Relaxed structures from a DFT study of isobutane adsorbed on α-cristobalite SiO2(101) with 4.9 single silanols per nm²

They can include metastable forms and reference structures, such as a clean host or a free molecule. Learned potentials proposed many of the starting structures, and made any amorphous part.

A slab (C4H26O64Si32), relaxed in r2SCAN+rVV10 with the first 40 atoms held:
126
Lattice="12.8567 0 0 -2.0524 12.6918 0 0 0 29" pbc="T T F"
H 7.08 2.814 5
H 3.353 5.987 5
H -0.375 9.16 5
H 8.755 12.333 5
H 1.73 0.184 5.474
H 10.859 3.357 5.474
H 7.132 6.53 5.474
H 3.405 9.703 5.474
O 5.86 1.102 6.332
O 2.133 4.275 6.332
O 11.262 7.448 6.332
O 7.535 10.621 6.332
Si 6.589 2.542 6.355
Si 2.862 5.715 6.355
Si -0.866 8.888 6.355
Si 8.264 12.061 6.355
Si 2.254 0.294 6.843
O 9.267 0.518 6.773
Si 11.383 3.467 6.843
O 5.539 3.691 6.773
Si 7.656 6.64 6.843
O 1.812 6.864 6.773
Si 3.929 9.813 6.843
O 10.941 10.037 6.773
O 0 2.816 6.898
O 9.129 5.989 6.898
O 5.402 9.162 6.898
O 1.675 12.335 6.898
Si 5.232 0.017 7.345
O 2.383 1.84 7.29
Si 1.505 3.19 7.345
O 11.512 5.013 7.29
Si 10.634 6.363 7.345
O 7.785 8.186 7.29
Si 6.907 9.536 7.345
O 4.058 11.358 7.29
O 7.806 2.577 7.414
O 4.078 5.75 7.414
O 0.351 8.923 7.414
O 9.48 12.096 7.414
Si 9.106 1.719 7.853
O 10.407 2.675 7.864
Si 5.379 4.893 7.852
O 6.68 5.849 7.863
Si 1.651 8.064 7.852
O 2.952 9.021 7.863
Si 10.78 11.237 7.854
O -0.775 12.194 7.863
O 5.236 0.653 8.829
O 1.518 3.831 8.824
O 10.649 7.007 8.823
O 6.924 10.18 8.822
O 1.461 7.481 9.347
O 8.916 1.149 9.353
O 5.2 4.324 9.354
O 10.589 10.662 9.351
O 0.04 2.184 10.242
O 9.176 5.357 10.239
O 5.438 8.537 10.233
Si 4.558 0.43 10.273
Si 0.83 3.598 10.259
Si 9.965 6.773 10.26
Si 6.236 9.947 10.257
O 1.706 11.714 10.267
O 3.561 1.657 10.603
O -0.183 4.815 10.58
O 8.951 7.987 10.586
O 5.224 11.163 10.579
Si 9.375 1.366 10.893
Si 5.655 4.554 10.892
Si 1.92 7.706 10.885
Si 11.047 10.88 10.892
O 10.844 0.76 11.158
O 7.12 3.942 11.175
O 3.391 7.102 11.153
O 2.035 9.276 11.237
O -0.343 10.268 11.158
O 9.489 2.934 11.262
O 5.775 6.122 11.254
O -1.693 12.449 11.253
O 5.721 0.444 11.399
Si 12.393 1.138 11.383
O 1.983 3.623 11.393
Si 8.671 4.318 11.385
O 11.122 6.794 11.392
Si 4.936 7.495 11.377
O 7.389 9.962 11.392
Si 1.204 10.651 11.392
Si 3.318 2.783 11.745
Si -0.411 5.93 11.736
Si 8.715 9.102 11.74
Si 4.994 12.273 11.739
O 8.313 0.582 11.828
O 4.583 3.786 11.827
O 0.86 6.925 11.828
O 9.981 10.103 11.831
O -0.223 1.818 12.844
O 8.923 5.008 12.841
O 5.17 8.185 12.836
O 1.433 11.292 12.868
O -0.765 5.199 13.148
H 0.678 1.754 13.19
O 2.964 2.093 13.175
H 9.833 4.968 13.169
H 6.074 8.131 13.179
O 8.364 8.372 13.153
H 2.342 11.283 13.197
O 4.661 11.534 13.152
H -0.362 4.342 13.326
H 8.762 7.513 13.327
H 5.025 10.652 13.292
H 3.527 1.385 13.501
H 6.08 2.094 13.578
H 8.423 2.604 14.194
H 6.626 4.421 14.263
C 6.315 2.302 14.631
H 8.02 0.95 14.671
H 4.962 4.004 14.7
C 7.794 2.002 14.853
C 6.012 3.774 14.894
H 5.588 0.347 15.255
H 4.391 1.653 15.434
C 5.452 1.401 15.511
H 8.074 2.234 15.886
H 6.227 4.025 15.937
H 5.727 1.523 16.563

A slab (C4H26O64Si32), relaxed in r2SCAN+rVV10 with the first 40 atoms held:
126
Lattice="12.8567 0 0 -2.0524 12.6918 0 0 0 29" pbc="T T F"
H 7.08 2.814 5
H 3.353 5.987 5
H -0.375 9.16 5
H 8.755 12.333 5
H 1.73 0.184 5.474
H 10.859 3.357 5.474
H 7.132 6.53 5.474
H 3.405 9.703 5.474
O 5.86 1.102 6.332
O 2.133 4.275 6.332
O 11.262 7.448 6.332
O 7.535 10.621 6.332
Si 6.589 2.542 6.355
Si 2.862 5.715 6.355
Si -0.866 8.888 6.355
Si 8.264 12.061 6.355
Si 2.254 0.294 6.843
O 9.267 0.518 6.773
Si 11.383 3.467 6.843
O 5.539 3.691 6.773
Si 7.656 6.64 6.843
O 1.812 6.864 6.773
Si 3.929 9.813 6.843
O 10.941 10.037 6.773
O 0 2.816 6.898
O 9.129 5.989 6.898
O 5.402 9.162 6.898
O 1.675 12.335 6.898
Si 5.232 0.017 7.345
O 2.383 1.84 7.29
Si 1.505 3.19 7.345
O 11.512 5.013 7.29
Si 10.634 6.363 7.345
O 7.785 8.186 7.29
Si 6.907 9.536 7.345
O 4.058 11.358 7.29
O 7.806 2.577 7.414
O 4.078 5.75 7.414
O 0.351 8.923 7.414
O 9.48 12.096 7.414
Si 9.105 1.718 7.853
O 10.407 2.675 7.864
Si 5.378 4.891 7.854
O 6.679 5.848 7.863
Si 1.651 8.065 7.853
O 2.953 9.021 7.863
Si 10.781 11.239 7.852
O -0.775 12.195 7.863
O 5.248 0.662 8.822
O 1.522 3.834 8.822
O 10.639 6.999 8.828
O 6.921 10.178 8.823
O 8.916 1.135 9.348
O 5.187 4.316 9.352
O 1.462 7.495 9.352
O 10.603 10.67 9.354
O 0.035 2.193 10.235
O 5.444 8.53 10.242
O 1.721 11.705 10.234
Si 4.564 0.429 10.258
Si 0.834 3.602 10.258
O 9.162 5.368 10.266
Si 9.961 6.777 10.272
Si 6.233 9.945 10.259
O 3.549 1.642 10.584
O -0.177 4.819 10.58
O 8.963 8.004 10.602
O 5.22 11.161 10.58
Si 9.375 1.36 10.886
Si 5.645 4.535 10.892
Si 1.921 7.713 10.892
Si 11.058 10.9 10.892
O 10.845 0.756 11.153
O 9.49 2.93 11.237
O 7.112 3.924 11.158
O 3.39 7.107 11.157
O -0.333 10.29 11.175
O 5.762 6.103 11.254
O 2.037 9.282 11.259
O -1.679 12.469 11.253
O 5.72 0.449 11.39
Si 12.39 1.149 11.378
O 1.988 3.617 11.392
Si 8.66 4.306 11.392
O 11.123 6.791 11.4
Si 4.939 7.484 11.383
O 7.387 9.97 11.392
Si 1.219 10.666 11.382
Si 3.313 2.756 11.74
Si -0.407 5.929 11.74
Si 8.722 9.129 11.745
Si 4.991 12.276 11.736
O 8.315 0.579 11.829
O 4.58 3.757 11.831
O 0.859 6.931 11.828
O 9.987 10.131 11.827
O -0.231 1.837 12.837
O 5.179 8.165 12.843
O 1.476 11.358 12.836
O 8.89 4.949 12.867
O 4.635 11.546 13.148
H 0.672 1.784 13.18
O 2.962 2.025 13.152
H 9.799 4.938 13.195
O -0.739 5.193 13.154
H 6.08 8.102 13.19
O 8.368 8.438 13.174
H 2.386 11.319 13.162
H 3.361 1.165 13.324
H -0.371 4.314 13.3
H 5.038 10.688 13.325
H 8.922 7.72 13.493
H -1.313 8.486 13.565
H 1.031 8.973 14.199
H -0.753 10.805 14.269
C -1.083 8.687 14.62
H 0.611 7.32 14.663
H 10.433 10.398 14.693
C 0.393 8.373 14.85
C -1.377 10.159 14.891
H 11.026 6.733 15.226
H 9.84 8.05 15.406
C 10.898 7.786 15.489
H 0.668 8.596 15.886
H -1.167 10.402 15.937
H 11.168 7.897 16.543

A slab (C4H26O64Si32), relaxed in r2SCAN+rVV10 with the first 40 atoms held:
126
Lattice="12.8567 0 0 -2.0524 12.6918 0 0 0 29" pbc="T T F"
H 7.08 2.814 5
H 3.353 5.987 5
H -0.375 9.16 5
H 8.755 12.333 5
H 1.73 0.184 5.474
H 10.859 3.357 5.474
H 7.132 6.53 5.474
H 3.405 9.703 5.474
O 5.86 1.102 6.332
O 2.133 4.275 6.332
O 11.262 7.448 6.332
O 7.535 10.621 6.332
Si 6.589 2.542 6.355
Si 2.862 5.715 6.355
Si -0.866 8.888 6.355
Si 8.264 12.061 6.355
Si 2.254 0.294 6.843
O 9.267 0.518 6.773
Si 11.383 3.467 6.843
O 5.539 3.691 6.773
Si 7.656 6.64 6.843
O 1.812 6.864 6.773
Si 3.929 9.813 6.843
O 10.941 10.037 6.773
O 0 2.816 6.898
O 9.129 5.989 6.898
O 5.402 9.162 6.898
O 1.675 12.335 6.898
Si 5.232 0.017 7.345
O 2.383 1.84 7.29
Si 1.505 3.19 7.345
O 11.512 5.013 7.29
Si 10.634 6.363 7.345
O 7.785 8.186 7.29
Si 6.907 9.536 7.345
O 4.058 11.358 7.29
O 7.806 2.577 7.414
O 4.078 5.75 7.414
O 0.351 8.923 7.414
O 9.48 12.096 7.414
Si 9.105 1.718 7.854
O 10.407 2.675 7.864
Si 5.378 4.892 7.853
O 6.679 5.848 7.863
Si 1.652 8.065 7.85
O 2.952 9.023 7.863
Si 10.78 11.238 7.854
O -0.775 12.194 7.863
O 5.244 0.661 8.823
O 1.518 3.832 8.824
O 10.647 7.005 8.824
O 6.921 10.184 8.821
O 1.474 7.476 9.344
O 8.915 1.145 9.353
O 5.189 4.321 9.353
O 10.594 10.665 9.354
O 0.037 2.196 10.248
O 9.168 5.366 10.248
O 5.439 8.543 10.233
O 1.695 11.733 10.248
Si 4.558 0.443 10.262
Si 0.832 3.608 10.262
Si 9.962 6.778 10.262
Si 6.234 9.955 10.257
O 3.559 1.671 10.584
O -0.178 4.827 10.583
O 8.953 7.997 10.584
O 5.222 11.17 10.581
Si 9.37 1.368 10.893
Si 5.646 4.551 10.891
Si 1.925 7.72 10.881
Si 11.048 10.89 10.894
O 10.84 0.765 11.163
O 7.112 3.941 11.163
O 5.767 6.12 11.245
O 3.393 7.122 11.179
O 2.039 9.296 11.206
O -0.341 10.285 11.171
O 9.484 2.937 11.253
O -1.694 12.46 11.251
O 5.715 0.454 11.393
Si 12.389 1.147 11.386
O 1.986 3.633 11.397
Si 8.662 4.319 11.386
O 11.118 6.8 11.395
Si 4.944 7.501 11.381
O 7.39 9.974 11.388
Si 1.209 10.669 11.379
Si 3.317 2.779 11.743
Si -0.409 5.945 11.735
Si 8.715 9.114 11.737
Si 4.986 12.281 11.74
O 8.308 0.587 11.834
O 4.58 3.783 11.838
O 0.855 6.949 11.819
O 9.983 10.112 11.833
O -0.226 1.822 12.849
O 8.903 4.994 12.849
O 5.213 8.186 12.836
O 1.472 11.32 12.848
H 6.13 8.153 13.146
O 4.627 11.549 13.15
H 0.681 1.778 13.182
O 2.966 2.048 13.155
H 9.808 4.948 13.185
O -0.746 5.226 13.157
O 8.354 8.388 13.15
H 2.381 11.258 13.176
H 8.772 7.542 13.345
H 5.022 10.69 13.335
H 3.399 1.211 13.352
H -0.324 4.382 13.35
H 2.496 8.547 13.672
H 2.057 6.166 14.216
H 0.192 7.88 14.362
H 3.714 6.614 14.642
C 2.301 8.265 14.714
H 0.547 9.547 14.84
C 2.662 6.792 14.875
C 0.822 8.502 15.002
H 4.238 8.988 15.378
H 2.953 10.203 15.464
C 3.18 9.142 15.599
H 2.484 6.466 15.904
H 0.592 8.25 16.043
H 3.021 8.904 16.655

A slab (C4H26O64Si32), relaxed in r2SCAN+rVV10 with the first 40 atoms held:
126
Lattice="12.8567 0 0 -2.0524 12.6918 0 0 0 29" pbc="T T F"
H 7.08 2.814 5
H 3.353 5.987 5
H -0.375 9.16 5
H 8.755 12.333 5
H 1.73 0.184 5.474
H 10.859 3.357 5.474
H 7.132 6.53 5.474
H 3.405 9.703 5.474
O 5.86 1.102 6.332
O 2.133 4.275 6.332
O 11.262 7.448 6.332
O 7.535 10.621 6.332
Si 6.589 2.542 6.355
Si 2.862 5.715 6.355
Si -0.866 8.888 6.355
Si 8.264 12.061 6.355
Si 2.254 0.294 6.843
O 9.267 0.518 6.773
Si 11.383 3.467 6.843
O 5.539 3.691 6.773
Si 7.656 6.64 6.843
O 1.812 6.864 6.773
Si 3.929 9.813 6.843
O 10.941 10.037 6.773
O 0 2.816 6.898
O 9.129 5.989 6.898
O 5.402 9.162 6.898
O 1.675 12.335 6.898
Si 5.232 0.017 7.345
O 2.383 1.84 7.29
Si 1.505 3.19 7.345
O 11.512 5.013 7.29
Si 10.634 6.363 7.345
O 7.785 8.186 7.29
Si 6.907 9.536 7.345
O 4.058 11.358 7.29
O 7.806 2.577 7.414
O 4.078 5.75 7.414
O 0.351 8.923 7.414
O 9.48 12.096 7.414
Si 9.106 1.718 7.854
O 10.407 2.675 7.863
Si 5.378 4.892 7.854
O 6.679 5.848 7.863
Si 1.651 8.065 7.853
O 2.953 9.021 7.863
Si 10.781 11.238 7.851
O -0.776 12.196 7.863
O 5.245 0.665 8.821
O 1.517 3.836 8.822
O 10.646 7.005 8.824
O 6.92 10.178 8.824
O 10.603 10.651 9.345
O 8.919 1.144 9.353
O 5.188 4.32 9.354
O 1.46 7.492 9.352
O 0.02 2.216 10.246
O 5.438 8.54 10.246
O 1.709 11.718 10.237
Si 4.558 0.438 10.258
Si 0.829 3.618 10.26
O 9.165 5.371 10.251
Si 9.96 6.782 10.263
Si 6.233 9.952 10.261
O 3.548 1.655 10.583
O -0.17 4.845 10.582
O 8.952 8.002 10.583
O 5.225 11.172 10.582
Si 9.372 1.372 10.894
Si 5.642 4.544 10.894
Si 1.918 7.723 10.89
Si 11.053 10.896 10.882
O 10.84 0.768 11.172
O 9.486 2.942 11.249
O 7.112 3.94 11.164
O 3.385 7.113 11.162
O 2.039 9.294 11.241
O -0.337 10.296 11.18
O -1.69 12.472 11.206
O 5.757 6.113 11.254
O 5.715 0.456 11.389
Si 12.39 1.153 11.378
O 1.987 3.631 11.391
Si 8.66 4.321 11.387
O 11.115 6.808 11.397
Si 4.933 7.493 11.385
O 7.388 9.973 11.396
Si 1.216 10.673 11.383
Si 3.31 2.767 11.74
Si -0.412 5.953 11.742
Si 8.719 9.12 11.736
Si 4.988 12.287 11.736
O 8.308 0.593 11.833
O 4.58 3.764 11.835
O 0.853 6.956 11.837
O 9.982 10.126 11.819
O -0.205 1.807 12.847
O 5.173 8.172 12.848
O 1.483 11.352 12.84
O 8.903 4.992 12.852
H 2.401 11.322 13.15
O 4.627 11.556 13.147
H 0.706 1.758 13.171
O 2.946 2.038 13.151
H 9.81 4.948 13.184
O -0.763 5.221 13.153
H 6.077 8.123 13.187
O 8.384 8.401 13.158
H 3.35 1.186 13.349
H 5.039 10.706 13.335
H -0.329 4.385 13.351
H 8.807 7.558 13.352
H -1.244 11.718 13.665
H 11.176 9.339 14.219
H 9.309 11.055 14.363
H -0.023 9.792 14.641
C -1.438 11.44 14.708
H 11.719 0.03 14.835
C -1.075 9.969 14.875
C 9.941 11.678 14.999
H 0.499 12.174 15.362
H 1.258 0.69 15.457
C -0.559 12.322 15.589
H -1.251 9.647 15.906
H 9.713 11.428 16.04
H -0.71 12.082 16.645
